Relaxed surfaces of KLi2VSi4O12 (C2)

Miller indices refer to the conventional cell with roughly a = 5.2 Å, b = 9.0 Å, c = 10.0 Å, beta = 100.4°. A slab's termination, or an adsorbate's site, needn't be the most stable one. Unless it was free, the lattice is the bulk crystal's, which may come from another functional.

A (31-2) slab (7 K, 14 Li, 84 O, 28 Si and 7 V atoms), relaxed in r2SCAN with the first 54 atoms held:
140
Lattice="10.8702 0 0 5.4155 12.6543 0 0 0 28.1812" pbc="T T F"
Si 11.897 7.567 11.831
O 9.183 10.793 11.81
O 10.384 2.344 11.995
O 13.103 8.667 11.985
O 10.461 8.141 12.159
Li 7.7 4.359 12.285
O 4.405 5.062 12.301
O 4.926 0.549 12.406
Si 13.178 10.254 12.354
O 11.74 10.921 12.573
K 5.603 12.041 12.569
Si 3.508 1.163 12.742
O 12.337 6.332 12.823
V 8.849 6.83 12.803
O 6.203 3.262 13.142
O 3.553 2.751 13.151
O 6.196 9.119 13.158
Si 4.732 3.859 13.347
O 7.668 1.046 13.415
Li 10.17 9.667 13.397
Si 10.216 2.939 13.512
O 7.503 6.165 13.491
O 11.422 4.039 13.667
O 14.119 10.37 13.677
O 8.78 3.513 13.841
O 2.724 0.434 13.982
Si 11.497 5.626 14.035
Li 11.434 12.385 13.966
O 8.66 8.575 14.087
O 10.059 6.293 14.255
K 3.922 7.413 14.25
Si 7.243 9.19 14.423
O 10.656 1.704 14.505
V 7.169 2.201 14.484
O 4.515 4.491 14.839
O 7.288 10.777 14.832
O 9.937 11.289 14.823
Si 8.467 11.885 15.028
Li 8.489 5.039 15.078
O 11.403 9.072 15.096
O 5.822 1.537 15.172
Si 13.951 10.965 15.193
O 15.157 12.065 15.348
O 12.438 5.742 15.358
O 12.515 11.539 15.522
Li 9.753 7.757 15.648
Si 9.816 0.998 15.716
O 6.459 8.46 15.663
O 6.979 3.947 15.768
O 8.379 1.665 15.936
K 2.241 2.785 15.932
Si 5.562 4.561 16.105
O 14.391 9.73 16.186
V 10.903 10.228 16.165
O 5.615 4.52 7.862
O 11.174 5.302 8.133
O 11.303 8.112 8.08
O 8.297 4.292 8.286
Li 4.186 2.989 8.433
Li 10.412 9.685 8.477
Si 9.751 4.743 8.795
O 2.765 1.93 8.936
Si 11.059 6.803 8.884
K 14.025 8.096 8.906
V 6.573 4.038 9.059
O 9.5 6.34 9.354
O 8.814 9.665 9.384
O 5.756 2.685 9.546
O 10.308 3.475 9.68
O 7.401 11.985 9.829
Si 2.866 0.72 9.909
O 3.743 5.821 9.861
O 9.763 12.606 9.891
O 11.36 10.544 10.059
O 9.414 0.878 10.22
Li 7.952 6.297 10.346
O 11.909 6.921 10.313
O 6.346 5.296 10.421
Si 8.035 10.579 10.399
O 6.779 0.295 10.643
Li 9.46 8.432 10.578
Si 9.449 2.528 10.689
Si 13.675 12.584 10.729
K 1.957 4.021 10.792
O 6.573 9.888 10.818
O 7.987 3.054 10.887
Si 4.87 5.891 10.929
V 10.661 11.645 11.049
O 14.095 11.121 11.226
O 5.237 7.488 11.341
Li 6.371 2.033 11.437
O 2.513 1.167 11.463
O 7.879 7.8 11.453
Si 6.446 8.517 11.676
O 9.307 5.612 11.792
O 5.643 6.163 16.431
O 8.324 6.599 16.498
O 8.213 12.526 16.496
Si 6.84 7.211 16.648
Li 6.789 0.37 16.815
Si 12.35 6.303 16.903
O 10.701 1.307 17.047
O 13.468 7.49 16.969
O 9.893 3.922 17.123
O 10.886 6.856 17.216
Li 7.9 3.262 17.267
O 10.632 11.893 17.261
O 4.868 3.859 17.362
Si 13.588 9.036 17.449
O 12.022 9.682 17.412
Si 3.897 0.053 17.7
O 9.223 9.523 17.663
O 12.801 5.118 17.89
O 3.992 1.61 17.982
Si 10.408 2.635 18.013
O 6.796 8 18.097
O 6.564 1.985 18.189
V 9.389 5.597 18.187
Si 5.092 2.724 18.532
O 13.452 12.331 18.451
O 7.988 4.93 18.583
K 5.261 11.02 18.563
O 11.82 2.927 18.74
Si 8.236 8.441 18.65
Li 10.947 8.193 18.906
O 14.099 9.411 18.87
O 8.8 11.93 19.04
O 9.258 2.192 19.06
O 9.19 7.253 19.092
V 7.802 1.138 19.241
Si 9.414 10.446 19.227
Si 12.153 4.468 19.279
O 10.575 5.075 19.339
Li 12.6 10.695 19.321
O 8.125 9.572 19.812
O 10.821 10.069 19.779
O 4.977 3.174 19.998
O 2.03 4.701 20.599
O 7.386 0.853 20.748
K 4.108 4.458 21.829

A (112) slab (4 K, 8 Li, 48 O, 16 Si and 4 V atoms), relaxed in r2SCAN with the first 27 atoms held:
80
Lattice="5.2029 0 0 -0.9153 14.4726 0 0 0 28.6609" pbc="T T F"
O 3.894 6.018 12.389
O 0.46 12.335 12.534
Li -0.403 10.559 12.744
O 1.301 0.516 13.08
O 3.894 8.616 13.09
O 2.911 11.32 13.499
Si 0.401 13.454 13.651
Li 2.158 9.442 13.784
Si 3.902 5.425 13.922
O 0.002 4.434 13.986
O 2.608 4.42 13.981
O 1.005 7.607 14.024
K 3.899 1.648 14.303
O 4.286 13.354 14.62
V -0.244 8.426 14.729
O 0.277 9.994 14.739
Si 2.969 12.394 14.683
O 1.678 13.396 14.684
Si 1.304 4.272 14.949
O 3.882 6.559 15.023
O 1.294 2.72 15.46
O 3.064 9.037 15.605
Li 2.201 7.26 15.815
O 1.294 5.317 16.161
O 2.989 11.69 16.151
O 0.312 8.022 16.57
Si 3.005 10.155 16.722
O 2.161 11.083 7.932
O -0.524 10.819 8.152
K 3.75 8.277 8.461
Si 3.425 11.678 8.814
O 3.549 13.222 8.846
Si 0.906 10.797 8.904
Li 3.229 0.189 9.26
O 1.123 9.224 9.35
O 4.182 1.694 9.459
O 0.865 11.851 10.125
Li -0.351 13.549 10.099
O 1.719 0.343 10.425
O 4.025 4.188 10.364
O 3.225 11.004 10.368
Si 4.165 2.64 10.721
O 2.636 7.758 10.885
Si 1.282 8.676 10.888
O 0.02 7.653 10.956
K 1.475 4.786 11.106
Si 1.59 1.333 11.627
O 0.35 2.4 11.632
V 2.099 11.793 11.619
O 2.795 13.218 11.682
O 2.961 2.211 11.848
Si 3.907 7.539 11.897
O 1.28 9.816 11.984
Li 4.803 6.2 16.847
O 4.963 1.23 16.877
Si 1.165 2.055 16.934
O 3.502 4.174 17.103
O 2.37 0.956 17.172
K 0.319 12.633 17.301
O 1.673 10.066 17.662
O 4.304 10.134 17.711
V 2.201 4.855 17.829
Si 0.364 9.106 17.763
Si 3.788 0.931 17.963
O 1.17 3.165 18.094
O 2.871 6.535 18.338
O 0.381 5.652 18.675
Li 4.631 3.922 18.793
O 3.269 14.062 18.793
O 3.85 1.995 19.219
O 0.339 8.337 19.172
O 2.813 4.524 19.712
Si 0.365 6.838 19.78
Li 2.144 2.71 19.891
Si 2.935 6.131 19.963
V 4.726 0.663 20.284
O 1.102 1.099 20.323
O 4.253 6.641 20.711
O 1.662 6.726 20.746
O 4.13 0.417 21.729

A (132) slab (5 K, 10 Li, 60 O, 20 Si and 5 V atoms), relaxed in r2SCAN with the first 49 atoms held:
100
Lattice="9.0138 0 0 -1.581 11.6034 0 0 0 29.3343" pbc="T T F"
O 6.762 3.473 12.202
V 5.341 7.285 12.249
Si -0.813 10.34 12.325
Si 2.151 10.37 12.341
Li -0.759 7.202 12.383
Li 2.222 7.181 12.418
Si 5.25 4.015 12.521
Si 8.277 3.968 12.532
O 0.666 10.945 12.71
O -0.003 2.707 13.269
O 4.516 2.775 13.304
O 5.192 5.388 13.303
O -0.715 5.297 13.424
K 6.759 0.684 13.538
O 1.976 5.276 13.45
O 3.775 7.616 13.722
O 6.598 7.635 13.718
O 2.926 10.189 13.761
O 7.426 10.203 13.764
O 0.716 7.486 13.965
O 2.256 2.102 14.413
V 0.835 5.915 14.46
Si 3.695 8.969 14.536
Li 3.749 5.832 14.594
Li 6.73 5.81 14.629
Si 6.658 8.999 14.552
Si 0.744 2.644 14.732
Si 3.771 2.598 14.743
O 5.174 9.574 14.921
O 4.505 1.336 15.48
O 0.01 1.404 15.515
O 0.686 4.017 15.514
O 3.793 3.926 15.635
O 6.484 3.905 15.661
K 0.672 10.917 15.749
O -0.731 6.245 15.933
O 2.092 6.264 15.929
O 2.92 8.832 15.975
O 7.433 8.818 15.972
O 5.224 6.115 16.176
O 6.764 0.731 16.624
V 5.343 4.544 16.671
Si -0.811 7.598 16.747
Li 2.224 4.439 16.84
Li 8.257 4.461 16.805
Si 2.153 7.628 16.763
Si 5.252 1.273 16.943
Si 8.279 1.227 16.954
O 0.668 8.204 17.132
O 6.5 6.76 8.029
O 4.348 5.796 8.979
Si 5.26 7.159 9.047
O -0.37 5.602 9.079
Si 7.662 6.905 9.163
O 1.939 7.873 9.175
O -0.737 8.342 9.162
O 4.807 8.63 9.181
K 6.685 3.629 9.315
O 1.01 10.284 9.666
O 2.164 4.821 10.026
V 0.923 8.713 10.124
Li 3.508 9.703 10.134
Li 7.199 9.773 10.129
Si 3.654 5.329 10.365
Si 0.666 5.371 10.36
O 6.411 6.762 10.447
K 2.28 1.183 10.772
O 4.523 4.099 11.025
O -0.056 4.077 11.066
O 0.621 6.674 11.226
O 3.874 6.606 11.347
O 7.412 11.313 11.346
O 3.001 11.355 11.43
O -0.675 8.897 11.643
O 2.086 8.905 11.639
O 5.243 8.806 11.858
O 1.84 2.6 17.646
O 8.257 2.745 17.627
O 5.265 2.702 17.698
O 4.518 0.181 17.813
K 4.523 9.794 18.048
O 3.734 4.795 18.11
O 6.583 4.896 18.132
O 0.167 0.665 18.217
O 2.929 7.378 18.19
O 7.409 7.433 18.187
Li 3.624 2.851 18.631
V 0.698 2.399 18.769
Li 6.731 3.097 18.785
Si 3.694 6.15 18.949
Si 6.632 6.262 18.979
O 0.624 4.706 19.073
O 5.141 6.767 19.382
O 2.05 2.96 20.098
O 8.072 3.048 20.163
Si 1.779 4.553 20.33
O 2.905 5.692 20.333
O 7.422 5.801 20.347
Si -0.548 4.576 20.368
O 0.645 4.806 21.484

A (11-1) slab (3 K, 6 Li, 36 O, 12 Si and 3 V atoms), relaxed in r2SCAN with the first 22 atoms held:
60
Lattice="5.2029 0 0 1.6913 10.2874 0 0 0 28.7486" pbc="T T F"
O 3.885 4.755 12.1
O 5.596 9.331 12.328
Si 3.906 3.264 12.627
O 2.884 7.311 13.218
Li 4.765 6.21 13.288
O 5.208 2.88 13.543
O 2.611 2.87 13.553
O 1.297 5.221 13.719
Si 5.611 9.159 13.956
Si 1.308 3.671 14.116
O 5.67 7.661 14.461
O 4.293 9.982 14.477
O 1.685 10.059 14.468
V 2.363 6.605 14.618
O 3.611 5.608 15.038
Si 2.976 9.612 15.365
O 1.298 3.438 15.733
O 2.918 8.073 15.799
Li 4.807 7.059 16.145
K 3.903 1.925 16.178
O 1.286 6.038 16.421
O 1.305 0.326 16.648
O 1.323 3.552 7.683
Li 2.19 4.987 8.367
O 5.374 6.01 8.899
Si 1.013 2.748 8.961
O 4.901 1.756 9.061
O 2.21 1.733 9.504
O 3.581 3.993 9.455
Si 3.64 2.408 9.819
O 2.956 6.349 10.05
Si 2.942 7.883 10.115
V 4.803 5.204 10.165
O 1.623 8.739 10.152
O 4.229 8.782 10.228
O 0.79 3.846 10.293
Si 5.547 8.295 11.1
O 3.87 2.156 11.427
O 5.523 6.737 11.421
K 1.262 0.807 12.044
Li 2.173 5.736 11.999
Si 1.296 4.544 16.995
O 5.457 8.603 17.312
Li 2.138 7.421 17.629
O 2.619 4.199 17.843
O 5.171 4.215 17.848
O 3.834 6.538 18.142
Si 1.21 0.197 18.296
O 4.992 0.892 18.617
Si 3.884 4.945 18.618
V 4.904 8.004 18.735
O 3.025 8.956 18.804
O 2.417 1.104 18.885
O 6.126 7.027 19.288
Si 3.78 0.703 19.753
O 5.39 9.353 19.985
O 3.887 4.702 20.162
Li 1.83 8.397 20.221
K 1.038 3.282 20.651
O 4.033 1.575 21.019

A (20-1) slab (5 K, 10 Li, 60 O, 20 Si and 5 V atoms), relaxed in r2SCAN with the first 33 atoms held:
100
Lattice="9.0108 0 0 -4.5054 9.8926 0 0 0 28.411" pbc="T T F"
O 4.273 4.239 12.481
O 1.535 4.264 12.57
O -1.549 4.263 12.735
O 0.003 2.059 12.848
Si 1.512 2.696 12.774
Si 7.501 2.666 12.813
K 4.503 0.41 12.969
Si 2.996 8.047 13.124
O 4.509 8.654 13.089
O 2.957 6.449 13.202
Si -2.993 8.016 13.163
O 6.04 6.448 13.367
O -0.233 6.473 13.456
O 6.75 2.085 14.143
O 2.255 2.174 14.136
V -1.254 5.459 14.266
Li 1.52 5.459 14.266
Li 4.571 5.459 14.266
O 2.255 8.744 14.395
O -2.261 8.833 14.388
O -0.233 4.444 15.075
O 6.04 4.469 15.164
O 2.957 4.468 15.329
O 4.509 2.264 15.443
Si 2.996 2.871 15.407
Si 6.018 2.901 15.368
K -0.002 0.615 15.563
Si -1.509 8.252 15.718
O 0.003 8.859 15.683
O -1.549 6.654 15.797
Si 1.512 8.221 15.758
O 1.535 6.653 15.961
O 4.273 6.678 16.05
O 4.531 7.787 7.695
O -0.304 4.495 7.885
O 2.975 5.528 7.901
K 4.492 0.068 8.048
O -2.576 5.844 8.128
Li 1.688 4.133 8.243
Li 4.777 4.647 8.506
Si 3.359 6.906 8.53
Si 5.705 7.136 8.652
O 2.29 2.179 8.757
O 6.648 1.015 9.062
O 2.241 7.963 9.075
V -1.255 4.644 9.191
O -2.288 8.29 9.226
K 0.137 0.64 9.252
O 6.189 3.632 9.451
O 4.527 6.652 9.784
Si 6.089 2.09 10.041
Si 2.983 2.48 10.133
O 4.468 1.844 10.298
O -0.318 3.878 10.315
O 3.039 4.138 10.284
O 0.059 8.386 10.425
Si -1.442 7.779 10.55
O -1.435 6.172 10.555
Si 1.578 7.786 10.554
O 1.675 6.233 10.913
O 2.219 1.969 11.505
O 6.705 2.024 11.565
Li -0.028 5.277 11.669
V 2.983 5.042 11.815
Li 6.145 5.251 11.829
O -2.169 8.462 11.817
O 2.277 8.621 11.764
O 2.265 2.299 16.741
Li 6.022 5.702 16.705
O 6.758 2.517 16.777
Li 0.049 5.736 16.796
V 3.118 5.815 16.908
O -2.381 8.861 16.922
O 2.244 9.078 16.94
O 1.463 4.729 17.487
Si 1.52 3.192 17.897
O 0.04 2.529 17.957
Si -1.41 3.191 17.989
O 4.061 4.655 18.046
O -1.488 4.81 18.024
O -0.309 7.223 18.104
O 2.861 6.934 18.2
O 4.457 9.069 18.256
Si 2.919 8.59 18.377
Si -2.936 8.904 18.491
K 4.666 0.576 19.054
V -1.166 6.385 19.199
O -2.745 7.377 19.167
O 2.252 0.132 19.319
O 2.235 3.187 19.349
O 6.915 2.701 19.417
Si 3.403 4.297 19.572
O 2.126 8.858 19.693
Si 6.028 3.776 20.181
Li 1.784 6.95 20.212
O 4.544 3.261 20.278
O 3.261 5.6 20.438
Li 4.981 6.511 20.446
O -0.159 6.358 20.468
O 6.435 5.186 20.615

A (152) slab (7 K, 14 Li, 84 O, 28 Si and 7 V atoms), relaxed in r2SCAN with the first 60 atoms held:
140
Lattice="10.8702 0 0 -2.8001 13.4819 0 0 0 28.5739" pbc="T T F"
O 5.451 6.739 11.998
O -1.416 10.256 12.072
V 7.436 2.344 12.222
O 7.252 8.692 12.297
Si 9.499 6.271 12.377
O 2.81 6.602 12.535
Si 2.362 12.025 12.514
O 1.42 13.353 12.538
K 1.493 3.828 12.704
O 4.51 9.733 12.722
O 0.182 1.052 12.863
Li 6.532 5.246 12.949
O -1.154 7.803 12.904
Si 8.67 9.07 12.886
Si 4.388 1.426 13.025
O 6.356 11.52 13.089
O 3.799 12.291 13.164
O 1.522 10.866 13.303
O 8.402 1.079 13.374
Li 5.743 8.08 13.433
O 5.825 1.793 13.576
O -1.043 5.31 13.65
V 5.009 10.88 13.8
O 7.625 3.746 13.875
Si 9.872 1.325 13.955
O 3.183 1.656 14.113
Si 2.735 7.079 14.092
O 1.794 8.407 14.116
O 4.883 4.787 14.3
K -0.934 12.365 14.282
O 8.625 9.588 14.441
Li 6.905 0.301 14.527
O 10.09 2.857 14.482
Si 9.043 4.125 14.464
Si 1.961 9.962 14.603
O 6.729 6.575 14.667
O 4.172 7.345 14.742
O 1.895 5.92 14.881
Li 6.116 3.134 15.011
O 5.975 9.615 14.952
O 10.2 0.365 15.228
O 3.398 10.329 15.154
V 5.382 5.934 15.378
Si 7.445 9.861 15.533
O 5.199 12.282 15.453
Si 3.108 2.134 15.67
O 2.167 3.462 15.694
O 0.756 10.192 15.691
K -0.561 7.419 15.86
O 2.456 13.323 15.878
O 8.998 4.643 16.019
Si 6.616 12.661 16.042
Li 4.478 8.837 16.105
O 7.663 11.393 16.06
O 7.102 1.629 16.245
Si 2.335 5.016 16.181
O 4.546 2.4 16.32
O 2.268 0.975 16.459
O 6.349 4.67 16.53
Li 3.689 11.67 16.589
O 7.993 10.486 7.485
O 5.877 12.34 7.719
O -2.247 12.933 8.157
O 3.13 11.911 8.27
O 6.895 0.813 8.365
V 7.533 11.768 8.373
Si 4.568 12.767 8.481
Li -1.778 9.515 8.729
K 2.817 0.405 9.149
O 8.043 3.08 9.17
Si 6.851 2.09 9.368
O 5.315 2.755 9.454
O 6.672 6.187 9.571
O 3.343 9.661 9.62
O -0.528 10.713 9.664
Li 9.801 2.239 9.818
Si 3.266 11.281 9.76
O 8.51 8.019 9.947
Si 4.373 8.534 10.007
O 5.887 8.798 10.041
O 7.766 11.075 10.106
O 4.682 12.074 10.053
Li 7.894 4.668 10.193
O 3.59 7.184 10.176
O 0.931 1.877 10.46
O 9.705 0.346 10.647
V 7.198 7.304 10.631
Si -1.568 11.228 10.729
K 0.602 8.416 10.806
O 6.893 1.325 10.899
Si 4.867 3.403 10.895
O 3.93 4.733 10.908
O 2.265 11.569 10.953
Si 0.293 0.641 11.232
O -0.275 5.965 11.276
Li 6.53 10.227 11.328
O -1.49 12.782 11.279
Si 4.031 6.244 11.491
Li 5.54 13.082 11.626
O 3.982 2.317 11.721
O 8.787 2.989 11.655
O 6.26 3.734 11.656
O 7.985 6.057 11.824
O 3.857 5.315 16.686
O 7.714 8.914 16.859
O 5.483 7.374 17.039
V 5.419 0.886 17.105
Si 7.833 4.965 17.069
O 2.854 8.526 17.234
Si 0.785 10.704 17.237
O 1.315 5.308 17.353
O -0.272 11.909 17.377
Li 4.91 3.86 17.5
Si 6.915 7.711 17.634
O 7.964 6.461 17.693
O 2.306 11.088 17.675
O 6.505 12.872 17.658
Si 2.479 0.066 17.826
Si 7.418 2.351 17.819
K 0.17 2.94 17.76
Li 3.7 6.774 17.871
O 8.13 3.784 18.135
O 3.825 13.156 18.102
O 4.061 0.368 18.237
O 5.929 2.335 18.391
O 0.719 9.499 18.378
V 2.591 9.411 18.552
O 4.722 10.174 18.585
Si 5.331 13.359 18.646
O 8.409 1.45 18.784
O 1.366 0.28 18.882
K 8.319 11.457 19.086
Li 2.317 12.469 19.145
O 6.592 8.207 19.189
O 3.745 8.107 19.566
Si 5.175 8.86 19.59
O 5.417 12.434 20.001
Si 4.531 11.069 20.079
O 2.965 11.06 20.229
O 5.361 9.88 20.875
